Relaxed surfaces of LaMn2Ge2 (I4/mmm)

Miller indices refer to the conventional cell with roughly a = 4.3 Å, c = 10.8 Å. A slab's termination, or an adsorbate's site, needn't be the most stable one. Unless it was free, the lattice is the bulk crystal's, which may come from another functional.

A (001) slab (8 Ge, 4 La and 8 Mn atoms), relaxed in r2SCAN with the first 10 atoms held:
20
Lattice="4.2354 0 0 0 4.2354 0 0 0 36.3271" pbc="T T F"
La 2.118 2.118 13.32
Ge 0 0 14.651
Mn 2.118 0 16.1
Mn 0 2.118 16.1
Ge 2.118 2.118 17.507
La 0 0 18.82
Ge 2.118 2.118 20.134
Mn 2.118 0 21.541
Mn 0 2.118 21.541
Ge 0 0 22.99
La 0 0 8.051
Ge 2.118 2.118 8.967
Mn 2.118 0 10.522
Mn 0 2.118 10.523
Ge 0 0 11.959
La 2.118 2.118 24.369
Ge 0 0 25.657
Mn 2.118 0 27.084
Mn 0 2.118 27.083
Ge 2.118 2.118 28.312

A (001) slab (16 Ge, 8 La and 16 Mn atoms, net moment 0.1 μB), relaxed in r2SCAN:
40
Lattice="4.2354 0 0 0 8.4708 0 0 0 37.6408" pbc="T T F"
La 2.118 2.118 8.155
Ge 0 0.087 9.118
Ge 0 4.149 9.118
Mn 0 6.353 10.458
Mn 2.118 4.24 10.595
Mn 2.118 8.466 10.595
Mn 0 2.118 10.695
Ge 2.118 6.353 12.008
Ge 2.118 2.118 12.075
La 0 4.246 13.293
La 0 8.46 13.293
Ge 2.118 2.118 14.648
Ge 2.118 6.353 14.597
Mn 0 2.118 16.047
Mn 2.118 4.246 16.037
Mn 0 6.353 16.026
Mn 2.118 8.46 16.037
Ge 0 4.24 17.478
Ge 0 8.466 17.478
La 2.118 2.118 18.813
La 2.118 6.353 18.828
Ge 0 0.005 20.163
Ge 0 4.231 20.163
Mn 2.118 0.011 21.604
Mn 0 2.118 21.615
Mn 2.118 4.224 21.604
Mn 0 6.353 21.594
Ge 2.118 2.118 23.044
Ge 2.118 6.353 22.992
La 0 0.011 24.348
La 0 4.224 24.348
Ge 2.118 2.118 25.633
Ge 2.118 6.353 25.566
Mn 0 6.353 26.946
Mn 2.118 0.005 27.046
Mn 2.118 4.23 27.046
Mn 0 2.118 27.183
Ge 0 4.322 28.522
Ge 0 8.384 28.522
La 2.118 6.353 29.486

A (103) slab (32 Ge, 16 La and 32 Mn atoms), relaxed in r2SCAN:
80
Lattice="4.2354 0 0 0 33.6128 0 0 0 25.3874" pbc="T T F"
Mn 2.118 8.814 8.038
Mn 2.118 25.621 8.038
Mn 0 0.411 8.057
Ge 2.118 6.307 8.094
Mn 0 17.217 8.057
Ge 2.118 23.114 8.094
Ge 0 14.709 8.198
Ge 0 31.515 8.198
La 0 4.043 8.557
La 0 20.849 8.557
Ge 2.118 1.631 8.75
La 2.118 12.433 8.659
Ge 2.118 18.438 8.75
La 2.118 29.239 8.659
Ge 0 10.001 8.814
Ge 0 26.807 8.814
Mn 0 7.369 9.136
Mn 0 24.176 9.136
Mn 2.118 15.828 9.17
Mn 2.118 32.634 9.17
Mn 2.118 5.801 10.599
Mn 2.118 22.608 10.599
Mn 0 14.213 10.705
Mn 0 31.019 10.705
Ge 2.118 3.235 10.844
Ge 2.118 20.041 10.844
Ge 0 11.657 10.941
Ge 0 28.463 10.941
La 0 0.793 11.281
La 2.118 9.174 11.322
La 0 17.599 11.281
La 2.118 25.98 11.322
Ge 0 6.732 11.68
Ge 2.118 15.167 11.703
Ge 0 23.539 11.68
Ge 2.118 31.974 11.703
Mn 0 4.178 11.951
Mn 0 20.985 11.951
Mn 2.118 12.627 12.063
Mn 2.118 29.433 12.063
Mn 2.118 2.57 13.325
Mn 2.118 19.376 13.325
Mn 0 11.018 13.436
Mn 0 27.825 13.436
Ge 2.118 0.029 13.684
Ge 0 8.464 13.708
Ge 2.118 16.835 13.684
Ge 0 25.27 13.708
La 2.118 6.022 14.066
La 0 14.404 14.107
La 2.118 22.829 14.066
La 0 31.21 14.107
Ge 0 3.54 14.446
Ge 0 20.346 14.446
Ge 2.118 11.962 14.544
Ge 2.118 28.768 14.544
Mn 0 0.983 14.683
Mn 0 17.79 14.683
Mn 2.118 9.395 14.789
Mn 2.118 26.202 14.789
Mn 2.118 16.175 16.217
Mn 2.118 32.981 16.217
Mn 0 7.827 16.252
Mn 0 24.634 16.252
Ge 0 5.195 16.574
Ge 2.118 13.565 16.638
Ge 0 22.002 16.574
Ge 2.118 30.371 16.638
La 2.118 2.764 16.728
La 2.118 19.57 16.728
La 0 11.154 16.83
La 0 27.96 16.83
Ge 0 0.488 17.189
Ge 0 17.294 17.189
Mn 2.118 6.382 17.349
Ge 2.118 8.889 17.294
Mn 0 14.786 17.33
Mn 2.118 23.189 17.349
Ge 2.118 25.695 17.294
Mn 0 31.592 17.33

A (104) slab (40 Ge, 20 La and 40 Mn atoms), relaxed in r2SCAN:
100
Lattice="4.2354 0 0 0 40.3992 0 0 0 27.247" pbc="T T F"
Ge 0 9.646 7.823
Mn 0 32.426 7.943
Ge 0 29.981 8.027
La 2.118 7.492 8.06
Mn 0 12.143 8.111
Ge 2.118 33.451 8.834
Ge 2.118 38.135 8.808
Mn 2.118 10.596 8.991
Ge 2.118 13.206 8.988
Ge 2.118 17.897 8.982
Mn 2.118 30.817 8.977
La 0 35.842 8.954
Mn 2.118 0.223 9.091
La 0 15.603 9.137
Mn 2.118 20.386 9.27
Ge 0 6.087 9.934
Ge 0 1.282 10.015
Mn 0 39.038 9.981
Mn 0 28.716 10.15
Mn 0 8.707 10.25
Mn 0 18.799 10.16
Ge 0 21.446 10.204
La 2.118 3.643 10.255
Ge 0 26.175 10.278
La 2.118 23.871 10.369
Ge 2.118 34.698 11.118
La 0 32.182 11.177
Mn 2.118 37.272 11.214
Mn 2.118 6.93 11.276
Ge 2.118 14.475 11.291
Ge 2.118 29.68 11.282
Ge 2.118 9.511 11.361
La 0 11.978 11.387
Mn 2.118 17.044 11.391
Mn 2.118 27.095 11.375
Mn 0 35.478 12.337
La 2.118 0.099 12.394
Ge 0 2.611 12.362
Mn 0 5.197 12.401
Ge 0 38.041 12.409
Mn 0 15.242 12.516
Ge 0 22.769 12.534
Ge 0 17.806 12.59
La 2.118 20.268 12.571
Mn 0 25.33 12.671
Ge 2.118 31.106 13.429
Mn 2.118 33.674 13.465
Mn 2.118 3.39 13.608
Ge 2.118 5.934 13.619
La 0 8.429 13.626
Ge 2.118 10.924 13.633
Mn 2.118 13.468 13.643
La 0 28.629 13.621
Mn 2.118 23.584 13.777
Ge 2.118 26.152 13.812
Mn 0 31.928 14.57
Mn 0 1.617 14.734
Ge 0 34.488 14.709
La 2.118 36.99 14.674
Ge 0 39.451 14.657
Ge 0 19.218 14.837
Mn 0 11.662 14.851
Ge 0 14.248 14.888
La 2.118 16.76 14.854
Mn 0 21.781 14.906
La 0 4.88 15.865
Ge 2.118 7.347 15.891
Mn 2.118 30.163 15.866
Mn 2.118 40.213 15.857
Ge 2.118 2.383 15.96
Mn 2.118 9.928 15.976
Mn 2.118 19.987 16.031
Ge 2.118 27.578 15.959
Ge 2.118 22.562 16.124
La 0 25.078 16.065
La 2.118 33.387 16.874
Mn 0 8.151 17.002
La 2.118 13.216 16.996
Ge 0 31.084 16.964
Ge 0 35.811 17.041
Mn 0 28.542 17.091
Mn 0 38.458 17.087
Ge 0 15.578 17.234
Ge 0 10.772 17.318
Mn 0 18.222 17.266
Mn 2.118 36.87 17.976
La 0 1.253 18.113
Mn 2.118 16.639 18.156
Ge 2.118 3.65 18.263
Mn 2.118 6.261 18.26
La 0 21.419 18.29
Mn 2.118 26.444 18.266
Ge 2.118 39.358 18.266
Ge 2.118 19.126 18.438
Ge 2.118 23.81 18.409
Mn 0 4.714 19.141
La 2.118 9.365 19.192
Ge 0 27.281 19.214
Mn 0 24.836 19.297
Ge 0 7.211 19.429

A (112) slab (40 Ge, 20 La and 40 Mn atoms), relaxed in r2SCAN:
100
Lattice="5.9897 0 0 0 25.0508 0 0 0 27.4337" pbc="T T F"
Ge 0 9.876 7.801
Ge 0 22.401 7.801
Ge 0 3.59 7.915
Ge 0 16.115 7.915
La 2.995 10.95 8.395
La 2.995 23.476 8.395
Mn 1.489 1.66 8.503
Mn 4.501 1.66 8.503
La 2.995 4.711 8.518
Mn 1.478 7.961 8.508
Mn 4.512 7.961 8.508
Mn 1.489 14.185 8.503
Mn 4.501 14.185 8.503
La 2.995 17.237 8.518
Mn 1.478 20.486 8.508
Mn 4.512 20.486 8.508
Ge 0 12.144 8.907
Ge 0 24.669 8.907
Ge 0 5.899 8.989
Ge 0 18.424 8.989
Ge 2.995 2.221 10.48
Ge 2.995 8.497 10.467
Ge 2.995 14.747 10.48
Ge 2.995 21.022 10.467
Mn 1.472 0.226 11.002
Mn 4.518 0.226 11.002
Mn 1.472 12.751 11.002
Mn 4.518 12.751 11.002
Mn 1.459 6.541 11.064
Mn 4.531 6.541 11.064
La 0 9.668 11.111
Mn 1.459 19.066 11.064
Mn 4.531 19.066 11.064
La 0 22.193 11.111
La 0 3.411 11.171
La 0 15.937 11.171
Ge 2.995 4.603 11.728
Ge 2.995 10.825 11.662
Ge 2.995 17.129 11.728
Ge 2.995 23.35 11.662
Ge 0 0.772 13.038
Ge 0 13.297 13.038
Ge 0 7.067 13.084
Ge 0 19.593 13.084
La 2.995 1.966 13.717
La 2.995 8.229 13.717
Mn 1.509 11.331 13.678
Mn 4.481 11.331 13.678
La 2.995 14.492 13.717
La 2.995 20.754 13.717
Mn 1.509 23.857 13.678
Mn 4.481 23.857 13.678
Mn 1.509 5.127 13.756
Mn 4.481 5.127 13.756
Mn 1.509 17.652 13.756
Mn 4.481 17.652 13.756
Ge 0 9.391 14.35
Ge 0 21.916 14.35
Ge 0 3.16 14.395
Ge 0 15.686 14.395
Ge 2.995 11.855 15.706
Ge 2.995 24.38 15.706
Ge 2.995 5.633 15.772
Ge 2.995 18.159 15.772
La 0 0.521 16.263
La 0 6.79 16.322
La 0 13.047 16.263
La 0 19.316 16.322
Mn 1.472 3.707 16.432
Mn 4.518 3.707 16.432
Mn 1.459 9.917 16.369
Mn 4.531 9.917 16.369
Mn 1.472 16.232 16.432
Mn 4.518 16.232 16.432
Mn 1.459 22.442 16.369
Mn 4.531 22.442 16.369
Ge 2.995 1.711 16.954
Ge 2.995 7.961 16.966
Ge 2.995 14.237 16.954
Ge 2.995 20.487 16.966
Ge 0 10.559 18.445
Ge 0 23.085 18.445
Ge 0 4.314 18.527
Ge 0 16.839 18.527
Mn 1.489 2.273 18.93
Mn 4.501 2.273 18.93
Mn 1.478 8.497 18.925
Mn 4.512 8.497 18.925
La 2.995 11.747 18.915
Mn 1.489 14.798 18.93
Mn 4.501 14.798 18.93
Mn 1.478 21.023 18.925
Mn 4.512 21.023 18.925
La 2.995 24.272 18.915
La 2.995 5.508 19.039
La 2.995 18.033 19.039
Ge 0 0.343 19.519
Ge 0 12.868 19.519
Ge 0 6.582 19.633
Ge 0 19.107 19.633
